Relaxed structures from a DFT study of an N dangling bond (backed by two Si and one Al) near the interface of Si3N4 on the polar faces of Al0.25Ga0.75N

They can include metastable forms and reference structures, such as a clean host or a free molecule. Learned potentials proposed many of the starting structures, and made any amorphous part.

A reaction's end (Al20Ga55H22N146Si50, charge +1), relaxed in r2SCAN:
293
Lattice="11.4786 0 0 -0.4415 11.4701 0 -0.3003 -0.2072 23.7841" pbc="T T T"
H 7.254 10.329 0.018
N 10.196 1.204 0.469
N 0.038 6.633 0.541
N 9.169 4.411 0.677
N 6.989 1.984 0.77
N 3.832 2.724 0.835
N 0.746 3.525 0.841
N 6.087 5.032 0.762
N 2.125 8.902 0.834
N 10.562 9.684 0.811
N 4.307 11.091 0.79
N 1.636 0.421 0.93
N 3.098 5.81 0.931
N 8.301 7.375 0.912
N 5.24 8.048 0.903
N 7.465 10.428 1
Ga 8.737 2.502 1.243
Ga 10.136 7.863 1.328
Al 9.248 10.97 1.306
Ga 6.54 0.287 1.431
Ga 3.355 0.902 1.44
Al 0.404 1.68 1.352
Ga 5.69 3.192 1.396
Ga 10.945 4.874 1.401
Ga 7.832 5.577 1.442
Al 4.758 6.275 1.444
Ga 1.791 7.054 1.371
Al 0.839 10.192 1.404
Ga 2.577 4.105 1.456
Ga 6.984 8.636 1.536
Ga 3.9 9.335 1.493
N 8.788 2.516 3.246
N 9.226 10.939 3.222
N 0.356 1.755 3.264
N 10.961 4.846 3.309
N 10.101 7.844 3.284
N 0.859 10.079 3.314
N 6.527 0.211 3.371
N 3.487 0.958 3.381
N 5.661 3.322 3.35
N 2.574 4.059 3.399
N 7.823 5.548 3.361
N 4.821 6.33 3.364
N 1.734 7.114 3.364
N 6.946 8.615 3.443
N 3.895 9.323 3.416
Ga 1.681 0.447 3.914
Ga 10.095 1.242 3.934
Ga 6.996 2.017 3.93
Ga 9.198 4.287 3.946
Al 3.039 5.831 3.918
Ga 10.545 9.652 3.919
Ga 3.901 2.757 3.981
Ga 0.802 3.518 3.958
Al 6.085 5.058 3.966
Ga -0.035 6.61 3.983
Ga 8.33 7.343 3.966
Al 5.214 8.079 4.005
Al 2.134 8.858 3.987
Ga 7.455 10.435 3.961
Ga 4.342 11.146 4.027
N 6.106 5.04 5.85
N 2.996 5.842 5.841
N 1.691 0.461 5.885
N 10.095 1.227 5.886
N 6.987 1.958 5.898
N 3.895 2.751 5.922
N 0.773 3.542 5.912
N 9.249 4.297 5.894
N -0.034 6.556 5.934
N 8.333 7.357 5.902
N 5.19 8.128 5.885
N 2.161 8.851 5.89
N 10.533 9.652 5.871
N 7.422 10.455 5.911
N 4.367 11.129 5.978
Al 6.547 0.212 6.519
Ga 3.451 0.964 6.55
Ga 0.382 1.737 6.548
Ga 8.76 2.498 6.506
Ga 5.668 3.258 6.526
Ga 2.567 4.048 6.51
Al 10.979 4.798 6.51
Ga 7.872 5.555 6.488
Ga 4.774 6.316 6.501
Al 1.718 7.093 6.478
Ga 10.109 7.873 6.515
Ga 6.978 8.642 6.488
Al 3.892 9.364 6.51
Ga 0.828 10.145 6.534
Ga 9.209 10.916 6.531
N 6.538 0.213 8.424
N 10.986 4.781 8.406
N 7.826 5.549 8.425
N 1.722 7.088 8.369
N 6.949 8.623 8.433
N 3.922 9.325 8.403
N 3.421 1 8.514
N 0.415 1.698 8.522
N 8.756 2.497 8.45
N 5.631 3.279 8.487
N 2.609 4 8.473
N 4.829 6.307 8.459
N 10.101 7.908 8.458
N 0.843 10.191 8.51
N 9.21 10.914 8.485
Ga 9.195 4.306 9.021
Al 6.107 5.027 9.04
Ga -0.05 6.594 8.998
Ga 8.312 7.354 9.001
Al 5.228 8.08 8.998
Ga 4.31 11.136 9.04
Ga 10.087 1.233 9.101
Ga 6.98 1.993 9.083
Al 3.898 2.753 9.09
Ga 0.84 3.514 9.119
Ga 3.025 5.806 9.063
Ga 2.148 8.853 9.078
Ga 7.426 10.404 9.068
Al 1.717 0.455 9.151
Ga 10.554 9.688 9.165
N 9.187 4.304 10.948
N 6.127 4.997 10.939
N -0.037 6.629 10.921
N 8.34 7.373 10.915
N 5.223 8.072 10.882
N 3.902 2.759 10.994
N 2.969 5.832 11.014
N 7.429 10.405 11.035
N 4.264 11.048 10.985
N 1.69 0.457 11.083
N 10.07 1.291 11.052
N 7.037 1.972 11.06
N 0.818 3.494 11.126
N 2.17 8.798 11.056
N 10.552 9.748 11.19
Ga 10.958 4.856 11.511
Ga 4.783 6.269 11.539
Ga 6.984 8.591 11.545
Al 3.936 9.259 11.523
Ga 6.464 0.159 11.578
Al 0.352 1.708 11.647
Al 8.783 2.571 11.575
Ga 5.67 3.225 11.616
Ga 7.859 5.614 11.576
Al 1.653 7.046 11.598
Ga 10.092 7.894 11.581
Ga 3.481 0.965 11.693
Ga 9.129 11.02 11.734
Ga 2.605 4.053 11.765
Ga 0.927 10.124 11.814
H 0.245 1.511 13.229
H 3.761 1.125 13.282
N 6.086 -0.011 13.415
N 8.937 2.936 13.386
N 10.785 5.19 13.447
N 6.981 8.289 13.444
N 8.07 5.768 13.502
N 4.999 6.119 13.45
N 1.375 7.105 13.478
N 9.99 7.814 13.48
N 4.063 8.697 13.457
N 2.964 4.276 13.644
N 5.578 3.142 13.722
N 9.019 -0.012 13.805
H 4.257 9.65 13.816
N 1.555 9.823 13.788
H 6.554 3.382 13.934
H -0.02 4.525 13.857
Si 9.14 4.556 13.934
Si 8.394 7.415 13.999
Si 5.491 7.626 14.024
Si -0.231 6.827 14.095
Si 2.362 8.323 14.102
Si 4.565 4.656 14.201
H 0.465 2.643 14.293
H 9.313 10.95 14.342
Si 5.592 1.335 14.425
Si 6.951 11.178 14.477
Si 8.838 1.712 14.565
N 0.568 3.382 15.005
N 7.25 1.377 15.135
Si 2.182 3.911 15.101
Si 0.908 10.569 15.121
N 1.537 0.769 15.389
N 9.213 4.311 15.604
N 10.695 10.61 15.557
N 3.368 2.739 15.703
N 8.473 7.87 15.71
H 3.274 9.202 15.655
N 4.649 0.443 15.774
N 10.108 1.823 15.763
N 5.69 7.674 15.752
N 2.935 8.239 15.816
N 6.585 10.184 15.797
N 4.71 4.839 15.945
N -0.368 6.812 15.859
Si 10.63 3.45 16.023
Si -0.097 0.786 16.137
Si 3.022 1.179 16.148
H 9.055 5.106 16.21
N 1.964 5.315 16.207
Si 7.048 8.598 16.296
Si 9.813 7.596 16.747
Si 4.538 3.344 16.832
Si 4.404 7.932 16.783
N 1.317 9.984 16.804
Si 5.293 10.894 16.792
H 6.425 2.074 16.932
Si 3.437 5.38 17.046
Si 0.504 5.766 17.002
Si -0.352 10.19 17.183
N 4.248 9.577 17.435
N -0.385 4.217 17.459
N 5.685 2.361 17.579
H 6.816 6.055 17.685
Si 2.533 9.288 17.684
N 2.584 1.349 17.794
N 10.303 8.916 17.818
N -0.131 0.312 17.872
N 9.406 6.437 17.933
N 3.976 6.731 17.933
N 6.845 0.129 18.05
N 3.477 4.004 18.044
N 7.074 8.774 18.012
H 1.96 0.649 18.169
N 0.62 6.769 18.445
H 8.742 2.147 18.511
Si 7.933 5.997 18.644
Si 7.368 10.365 18.749
Si 2.667 2.73 18.796
Si 10.068 3.893 18.897
Si 5.894 1.289 19.024
N 9.652 2.213 18.961
N 8.358 4.432 19.188
Si 10.571 6.52 19.221
Si 10.361 0.692 19.283
N 2.102 8.868 19.304
N 8.976 10.678 19.367
Si 10.105 9.301 19.525
Si 6.501 8.127 19.582
Si 4.259 6.281 19.688
N 4.962 -0.072 19.819
N 1.302 3.027 19.829
Si 1.589 7.261 19.84
N 10.936 4.984 19.922
N 3.831 2.297 19.958
N 5.412 4.914 19.994
N 2.563 5.863 20.144
N 7.5 6.863 20.099
N 4.884 7.925 20.116
N 6.399 2.489 20.23
N 9.902 7.767 20.177
N 6.634 9.754 20.183
Si 7.117 4.051 20.293
N 2.136 0.325 20.393
Si 1.117 4.648 20.479
N -0.05 9.895 20.515
Si 1.693 10.083 20.547
Si 4.892 3.383 20.608
Si 3.772 0.75 20.664
Si 4.781 9.745 20.683
Si 1.119 1.605 20.924
N 10.98 0.945 20.999
H -0.421 10.724 21.001
Si 8.696 7.37 21.329
N 0.698 7.37 21.435
H 0.152 8.232 21.394
N 3.135 9.884 21.586
Si 7.265 10.1 21.782
N 8.363 0.289 22.014
N 7.342 4.332 22.028
N 0.767 4.831 22.186
N 9.544 6.027 22.215
N 8.21 8.749 22.171
N 4.082 0.959 22.335
N 4.498 3.663 22.258
N 5.534 10.158 22.272
H 7.561 0.826 22.369
Si 9.8 1.263 22.385
N 1.666 2.306 22.401
N 10.103 3.041 22.376
H 5.469 6.148 22.384
Si -0.17 6.239 22.518
Si 8.952 4.406 22.691
Si 5.76 4.761 22.798
Si 4.058 10.847 22.835
Si 3.422 2.426 22.904
Si 0.364 3.354 22.906
H 1.906 8.674 23.598
H 10.21 9.453 23.571
H 7.943 7.324 23.686
H 4.967 7.898 23.666

A reaction's end (Al20Ga55H22N146Si50, charge +1), relaxed in r2SCAN:
293
Lattice="11.4786 0 0 -0.4415 11.4701 0 -0.3003 -0.2072 23.7841" pbc="T T T"
H 7.271 10.319 0.02
N 10.196 1.201 0.473
N 0.042 6.632 0.538
N 9.174 4.409 0.68
N 6.99 1.981 0.782
N 3.832 2.715 0.836
N 0.749 3.522 0.838
N 6.088 5.027 0.767
N 2.126 8.899 0.838
N 10.563 9.682 0.817
N 4.303 11.082 0.778
N 1.637 0.418 0.944
N 3.101 5.806 0.945
N 8.303 7.372 0.917
N 5.244 8.044 0.909
N 7.467 10.424 1.005
Ga 8.741 2.498 1.24
Ga 10.14 7.859 1.326
Al 9.249 10.969 1.31
Ga 6.536 0.279 1.423
Ga 3.359 0.894 1.439
Al 0.405 1.679 1.352
Ga 5.688 3.189 1.398
Ga 10.951 4.873 1.397
Ga 7.834 5.573 1.442
Al 4.763 6.271 1.448
Ga 1.792 7.05 1.371
Al 0.84 10.189 1.409
Ga 2.578 4.098 1.455
Ga 6.986 8.633 1.541
Ga 3.902 9.331 1.494
N 9.228 10.938 3.23
N 0.359 1.755 3.269
N 8.791 2.515 3.251
N 10.966 4.846 3.309
N 10.104 7.843 3.287
N 0.863 10.077 3.322
N 6.528 0.207 3.373
N 3.493 0.954 3.386
N 5.663 3.321 3.358
N 2.577 4.056 3.404
N 7.826 5.548 3.366
N 4.825 6.33 3.371
N 1.737 7.113 3.37
N 3.898 9.322 3.421
N 6.949 8.614 3.451
Ga 1.685 0.446 3.915
Ga 10.099 1.242 3.936
Ga 6.999 2.014 3.928
Ga 9.203 4.287 3.944
Al 3.043 5.829 3.918
Ga 10.549 9.649 3.922
Ga 3.903 2.753 3.985
Ga 0.806 3.518 3.96
Al 6.088 5.057 3.969
Ga -0.031 6.61 3.984
Ga 8.334 7.343 3.969
Al 5.217 8.079 4.011
Al 2.138 8.857 3.992
Ga 7.457 10.435 3.965
Ga 4.345 11.144 4.032
N 3 5.843 5.848
N 1.698 0.46 5.894
N 10.101 1.227 5.893
N 6.99 1.957 5.906
N 3.897 2.748 5.933
N 0.778 3.543 5.918
N 9.255 4.3 5.897
N 6.108 5.043 5.857
N -0.029 6.558 5.938
N 8.338 7.36 5.908
N 5.192 8.13 5.894
N 2.167 8.853 5.899
N 10.539 9.651 5.878
N 7.424 10.456 5.923
N 4.372 11.129 5.991
Al 6.55 0.213 6.529
Ga 8.767 2.501 6.502
Ga 5.671 3.26 6.524
Ga 2.571 4.051 6.516
Al 10.986 4.802 6.513
Ga 7.877 5.558 6.487
Ga 4.775 6.319 6.509
Al 1.723 7.094 6.483
Ga 10.116 7.873 6.521
Ga 6.979 8.641 6.494
Al 3.895 9.366 6.521
Ga 0.834 10.146 6.541
Ga 9.216 10.916 6.532
Ga 3.457 0.962 6.561
Ga 0.39 1.738 6.551
N 6.541 0.215 8.448
N 10.998 4.789 8.413
N 7.83 5.554 8.427
N 1.729 7.093 8.377
N 6.948 8.623 8.445
N 3.924 9.33 8.421
N 3.431 0.996 8.539
N 0.425 1.699 8.53
N 8.766 2.504 8.451
N 5.634 3.286 8.491
N 2.615 4.004 8.483
N 4.829 6.314 8.473
N 10.11 7.91 8.467
N 0.851 10.192 8.521
N 9.22 10.914 8.49
Ga 9.206 4.317 9.016
Al 6.112 5.036 9.038
Ga -0.037 6.6 9.016
Ga 8.32 7.358 9.004
Al 5.226 8.086 9.02
Ga 10.095 1.236 9.097
Ga 6.99 2.011 9.066
Al 3.902 2.758 9.096
Ga 0.845 3.517 9.126
Ga 3.023 5.813 9.081
Ga 2.149 8.852 9.1
Ga 7.44 10.399 9.062
Ga 4.312 11.129 9.064
Al 1.722 0.452 9.167
Ga 10.566 9.688 9.175
N 9.199 4.32 10.941
N 6.135 5.005 10.937
N -0.019 6.641 10.942
N 8.345 7.385 10.916
N 5.212 8.081 10.913
N 10.075 1.295 11.048
N 3.909 2.767 11.005
N 2.966 5.841 11.033
N 7.443 10.409 11.042
N 4.291 11.043 11.045
N 1.701 0.454 11.106
N 7.05 1.999 11.06
N 0.821 3.495 11.132
N 2.173 8.801 11.075
N 10.567 9.752 11.203
Ga 6.511 0.201 11.491
Ga 10.969 4.868 11.519
Ga 4.784 6.266 11.545
Al 8.805 2.591 11.563
Ga 5.673 3.246 11.616
Ga 7.868 5.624 11.574
Ga 10.1 7.898 11.595
Ga 6.984 8.589 11.553
Al 3.914 9.239 11.581
Ga 3.48 0.983 11.702
Al 0.357 1.709 11.654
Al 1.663 7.063 11.667
Ga 9.152 11.02 11.726
Ga 2.601 4.063 11.779
Ga 0.945 10.113 11.869
H 0.215 1.505 13.23
H 3.803 1.14 13.294
N 6.103 0.058 13.425
N 8.948 2.958 13.368
N 10.786 5.202 13.448
N 5.011 6.109 13.444
N 6.97 8.295 13.447
H 4.921 10.844 13.364
N 8.067 5.779 13.494
N 1.378 7.133 13.54
N 9.986 7.823 13.49
N 4.045 8.678 13.564
N 5.587 3.168 13.735
N 2.953 4.276 13.654
N 9.017 0.005 13.811
N 1.575 9.819 13.817
H 6.559 3.435 13.936
H -0.024 4.536 13.867
Si 9.145 4.577 13.93
Si 8.39 7.424 14.003
Si 5.492 7.607 14.044
Si -0.229 6.837 14.114
H 4.161 9.531 14.122
Si 4.547 4.672 14.214
H 0.441 2.651 14.289
Si 2.35 8.314 14.321
H 9.331 10.975 14.347
Si 5.573 1.442 14.505
Si 8.862 1.74 14.543
Si 6.995 11.198 14.545
N 0.55 3.388 14.999
N 7.258 1.4 15.086
Si 2.17 3.901 15.116
Si 0.888 10.598 15.107
N 1.524 0.802 15.363
N 10.662 10.652 15.524
N 9.194 4.317 15.596
N 3.386 2.732 15.692
N 8.457 7.864 15.711
N 4.662 0.459 15.755
N 10.093 1.84 15.76
N 5.679 7.658 15.754
N 6.561 10.174 15.786
N 4.698 4.845 15.944
N -0.391 6.793 15.864
Si 10.614 3.463 16.026
N 2.795 8.039 16.003
Si -0.103 0.81 16.133
Si 3.011 1.178 16.141
H 9.025 5.104 16.209
N 1.942 5.253 16.241
Si 7.028 8.579 16.304
N 1.272 10.019 16.746
Si 4.535 3.356 16.844
Si 9.799 7.585 16.75
Si 4.358 7.925 16.75
Si 5.257 10.864 16.802
H 6.453 2.105 16.958
Si 0.492 5.753 17.005
Si 3.429 5.399 17.056
Si -0.38 10.201 17.15
N 4.227 9.577 17.375
N 11.07 4.211 17.466
Si 2.49 9.16 17.457
N 5.69 2.373 17.581
H 6.808 6.048 17.69
N 2.586 1.355 17.783
N 10.287 8.919 17.79
N -0.151 0.321 17.854
N 9.394 6.433 17.939
N 6.842 0.127 18.03
N 3.479 4.004 18.047
N 4.045 6.704 17.954
N 7.072 8.775 18.009
H 2.026 0.619 18.189
N 0.602 6.751 18.437
H 8.715 2.146 18.566
Si 7.923 5.992 18.65
Si 7.366 10.365 18.743
Si 2.668 2.731 18.797
Si 10.057 3.888 18.908
Si 5.896 1.283 19.023
N 9.643 2.209 18.975
N 8.351 4.428 19.196
Si 10.565 6.512 19.226
N 2.101 8.849 19.189
Si 10.358 0.688 19.278
N 8.973 10.676 19.357
Si 10.104 9.297 19.498
Si 6.497 8.126 19.579
Si 4.27 6.278 19.682
N 4.973 -0.07 19.809
N 1.303 3.027 19.828
Si 1.599 7.267 19.797
N 10.93 4.978 19.929
N 3.832 2.29 19.957
N 5.42 4.903 20.013
N 2.56 5.86 20.127
N 7.495 6.863 20.101
N 4.888 7.925 20.125
N 6.404 2.479 20.233
N 9.896 7.771 20.169
N 6.636 9.756 20.177
Si 7.109 4.049 20.299
N 2.137 0.322 20.359
N -0.034 9.892 20.448
Si 1.711 10.066 20.436
Si 1.124 4.654 20.473
Si 4.894 3.37 20.613
Si 3.77 0.736 20.654
Si 4.775 9.734 20.664
Si 1.122 1.595 20.913
N 10.983 0.935 20.997
H -0.395 10.705 20.966
Si 8.693 7.373 21.326
N 0.702 7.369 21.413
H 0.16 8.233 21.373
N 3.131 9.881 21.53
Si 7.257 10.095 21.778
N 8.363 0.284 22.014
N 7.344 4.327 22.036
N 0.773 4.829 22.184
N 9.546 6.03 22.215
N 8.204 8.748 22.175
N 4.069 0.944 22.329
N 4.5 3.648 22.265
N 5.525 10.147 22.264
H 7.559 0.829 22.351
Si 9.802 1.258 22.377
N 1.664 2.295 22.397
N 10.105 3.037 22.377
H 5.461 6.141 22.392
Si -0.164 6.243 22.503
Si 8.955 4.406 22.69
Si 5.759 4.753 22.799
Si 4.045 10.829 22.815
Si 3.419 2.413 22.901
Si 0.367 3.351 22.899
H 1.903 8.673 23.601
H 10.212 9.453 23.577
H 7.943 7.324 23.69
H 4.973 7.896 23.672

A reaction's end (Al20Ga55H22N146Si50, charge +1), relaxed in r2SCAN:
293
Lattice="11.4786 0 0 -0.4415 11.4701 0 -0.3003 -0.2072 23.7841" pbc="T T T"
H 7.262 10.321 0.021
N 10.188 1.204 0.474
N 0.033 6.635 0.539
N 9.165 4.411 0.68
N 6.981 1.984 0.783
N 3.824 2.718 0.837
N 0.741 3.525 0.839
N 6.079 5.03 0.768
N 2.118 8.902 0.839
N 10.554 9.685 0.818
N 4.295 11.084 0.779
N 1.628 0.421 0.945
N 3.092 5.808 0.946
N 8.294 7.374 0.918
N 5.235 8.046 0.91
N 7.459 10.426 1.006
Ga 8.732 2.501 1.241
Ga 10.131 7.861 1.327
Al 9.241 10.971 1.31
Ga 6.528 0.282 1.424
Ga 3.35 0.897 1.439
Al 0.396 1.682 1.353
Ga 5.68 3.192 1.398
Ga 10.943 4.876 1.398
Ga 7.826 5.576 1.443
Al 4.754 6.274 1.448
Ga 1.783 7.053 1.371
Al 0.832 10.191 1.41
Ga 2.57 4.101 1.456
Ga 6.978 8.636 1.541
Ga 3.893 9.334 1.495
N 9.219 10.941 3.231
N 0.351 1.757 3.27
N 8.782 2.518 3.252
N 10.957 4.849 3.31
N 10.095 7.846 3.288
N 0.854 10.08 3.323
N 6.519 0.209 3.374
N 3.484 0.957 3.386
N 5.654 3.323 3.358
N 2.569 4.058 3.405
N 7.817 5.55 3.366
N 4.817 6.333 3.372
N 1.728 7.116 3.371
N 3.889 9.325 3.421
N 6.94 8.617 3.451
Ga 1.677 0.448 3.916
Ga 10.091 1.245 3.937
Ga 6.99 2.016 3.929
Ga 9.195 4.29 3.945
Al 3.034 5.832 3.919
Ga 10.54 9.652 3.923
Ga 3.894 2.756 3.986
Ga 0.797 3.521 3.961
Al 6.08 5.06 3.97
Ga -0.04 6.612 3.985
Ga 8.325 7.346 3.97
Al 5.208 8.082 4.011
Al 2.13 8.859 3.993
Ga 7.448 10.438 3.966
Ga 4.337 11.146 4.033
N 2.992 5.845 5.848
N 1.689 0.463 5.894
N 10.093 1.23 5.893
N 6.981 1.96 5.907
N 3.888 2.751 5.933
N 0.769 3.546 5.919
N 9.246 4.303 5.898
N 6.1 5.046 5.858
N -0.037 6.561 5.939
N 8.329 7.363 5.909
N 5.183 8.133 5.895
N 2.159 8.855 5.899
N 10.531 9.654 5.878
N 7.415 10.459 5.924
N 4.363 11.132 5.992
Al 6.541 0.216 6.53
Ga 8.758 2.503 6.503
Ga 5.662 3.263 6.525
Ga 2.562 4.054 6.517
Al 10.977 4.804 6.514
Ga 7.868 5.561 6.488
Ga 4.766 6.322 6.51
Al 1.714 7.097 6.484
Ga 10.107 7.875 6.522
Ga 6.971 8.644 6.495
Al 3.886 9.369 6.522
Ga 0.825 10.148 6.542
Ga 9.207 10.919 6.532
Ga 3.448 0.965 6.562
Ga 0.381 1.741 6.552
N 6.532 0.218 8.449
N 10.989 4.792 8.414
N 7.822 5.557 8.427
N 1.72 7.096 8.378
N 6.939 8.626 8.446
N 3.916 9.333 8.422
N 3.422 0.999 8.539
N 0.416 1.702 8.531
N 8.757 2.507 8.452
N 5.625 3.289 8.492
N 2.606 4.007 8.484
N 4.82 6.317 8.474
N 10.101 7.912 8.468
N 0.842 10.195 8.522
N 9.211 10.917 8.491
Ga 9.197 4.32 9.017
Al 6.103 5.039 9.039
Ga -0.046 6.603 9.017
Ga 8.311 7.361 9.005
Al 5.217 8.089 9.021
Ga 10.087 1.239 9.098
Ga 6.981 2.014 9.067
Al 3.893 2.761 9.097
Ga 0.836 3.52 9.126
Ga 3.014 5.816 9.082
Ga 2.141 8.855 9.101
Ga 7.432 10.402 9.063
Ga 4.303 11.132 9.065
Al 1.713 0.455 9.168
Ga 10.557 9.691 9.176
N 9.19 4.323 10.942
N 6.126 5.008 10.938
N -0.028 6.644 10.943
N 8.336 7.388 10.917
N 5.203 8.084 10.915
N 10.066 1.298 11.049
N 3.9 2.77 11.006
N 2.957 5.844 11.034
N 7.434 10.412 11.043
N 4.282 11.046 11.046
N 1.692 0.456 11.106
N 7.041 2.002 11.061
N 0.812 3.498 11.133
N 2.164 8.804 11.076
N 10.558 9.755 11.204
Ga 6.502 0.204 11.492
Ga 10.961 4.871 11.52
Ga 4.775 6.269 11.546
Al 8.796 2.594 11.564
Ga 5.664 3.249 11.616
Ga 7.859 5.628 11.575
Ga 10.092 7.901 11.596
Ga 6.976 8.592 11.554
Al 3.905 9.243 11.582
Ga 3.471 0.986 11.702
Al 0.348 1.712 11.655
Al 1.655 7.066 11.668
Ga 9.143 11.023 11.728
Ga 2.592 4.066 11.78
Ga 0.936 10.116 11.87
H 0.21 1.507 13.231
H 3.797 1.144 13.295
N 6.095 0.06 13.426
N 8.939 2.961 13.369
N 10.777 5.205 13.449
N 5.002 6.112 13.445
N 6.961 8.298 13.448
H 4.913 10.846 13.366
N 8.059 5.782 13.495
N 1.37 7.137 13.541
N 9.978 7.826 13.491
N 4.036 8.681 13.565
N 5.578 3.171 13.735
N 2.945 4.278 13.655
N 9.009 0.008 13.812
N 1.566 9.823 13.818
H 6.551 3.438 13.936
H -0.032 4.54 13.868
Si 9.136 4.58 13.931
Si 8.382 7.428 14.004
Si 5.484 7.61 14.045
Si -0.238 6.84 14.115
H 4.152 9.535 14.124
Si 4.538 4.675 14.215
H 0.433 2.653 14.291
Si 2.341 8.317 14.322
H 9.323 10.978 14.346
Si 5.563 1.445 14.505
Si 8.852 1.744 14.544
Si 6.987 11.202 14.546
N 0.542 3.39 15
N 7.249 1.403 15.087
Si 2.162 3.904 15.117
Si 0.88 10.601 15.108
N 1.516 0.805 15.365
N 10.653 10.655 15.525
N 9.186 4.32 15.597
N 3.379 2.734 15.693
N 8.449 7.867 15.712
N 4.653 0.46 15.755
N 10.084 1.843 15.761
N 5.67 7.661 15.755
N 6.553 10.177 15.787
N 4.69 4.848 15.945
N -0.4 6.796 15.865
Si 10.605 3.465 16.027
N 2.787 8.042 16.004
Si -0.112 0.813 16.134
Si 3.002 1.181 16.142
H 9.017 5.107 16.21
N 1.934 5.256 16.241
Si 7.02 8.583 16.305
N 1.263 10.021 16.747
Si 4.527 3.36 16.844
Si 9.791 7.588 16.751
Si 4.35 7.928 16.751
Si 5.248 10.867 16.803
H 6.444 2.106 16.959
Si 0.484 5.756 17.006
Si 3.421 5.402 17.057
Si -0.388 10.204 17.151
N 4.218 9.579 17.376
N 11.062 4.214 17.466
Si 2.482 9.162 17.459
N 5.682 2.375 17.581
H 6.8 6.051 17.691
N 2.577 1.357 17.783
N 10.278 8.923 17.791
N -0.16 0.324 17.855
N 9.385 6.436 17.94
N 6.833 0.13 18.031
N 3.471 4.007 18.048
N 4.037 6.707 17.955
N 7.063 8.778 18.009
H 2.016 0.622 18.189
N 0.594 6.754 18.438
H 8.706 2.15 18.567
Si 7.915 5.995 18.651
Si 7.357 10.369 18.744
Si 2.66 2.734 18.797
Si 10.049 3.891 18.909
Si 5.887 1.286 19.024
N 9.634 2.212 18.976
N 8.342 4.431 19.197
Si 10.556 6.515 19.226
N 2.092 8.852 19.191
Si 10.35 0.691 19.279
N 8.964 10.679 19.357
Si 10.095 9.3 19.499
Si 6.489 8.129 19.58
Si 4.261 6.281 19.682
N 4.964 -0.067 19.81
N 1.294 3.029 19.828
Si 1.591 7.27 19.798
N 10.921 4.981 19.93
N 3.823 2.293 19.957
N 5.411 4.905 20.014
N 2.552 5.862 20.128
N 7.487 6.866 20.101
N 4.88 7.928 20.126
N 6.395 2.482 20.234
N 9.887 7.774 20.17
N 6.628 9.758 20.178
Si 7.101 4.052 20.3
N 2.128 0.324 20.36
N -0.043 9.894 20.45
Si 1.702 10.068 20.438
Si 1.115 4.657 20.474
Si 4.885 3.373 20.614
Si 3.761 0.739 20.654
Si 4.767 9.736 20.666
Si 1.114 1.598 20.914
N 10.975 0.938 20.998
H -0.403 10.707 20.967
Si 8.685 7.376 21.327
N 0.693 7.372 21.413
H 0.15 8.235 21.373
N 3.123 9.883 21.532
Si 7.249 10.099 21.779
N 8.354 0.288 22.015
N 7.335 4.329 22.037
N 0.764 4.832 22.185
N 9.537 6.033 22.216
N 8.196 8.751 22.176
H 7.55 0.834 22.349
N 4.06 0.947 22.33
N 4.492 3.651 22.266
N 5.517 10.15 22.265
Si 9.794 1.26 22.378
N 1.656 2.298 22.398
N 10.097 3.04 22.378
H 5.454 6.144 22.393
Si -0.172 6.245 22.504
Si 8.947 4.409 22.691
Si 5.75 4.756 22.799
Si 4.037 10.833 22.816
Si 3.41 2.416 22.902
Si 0.359 3.353 22.9
H 1.894 8.676 23.601
H 10.203 9.456 23.578
H 7.935 7.326 23.691
H 4.964 7.898 23.673
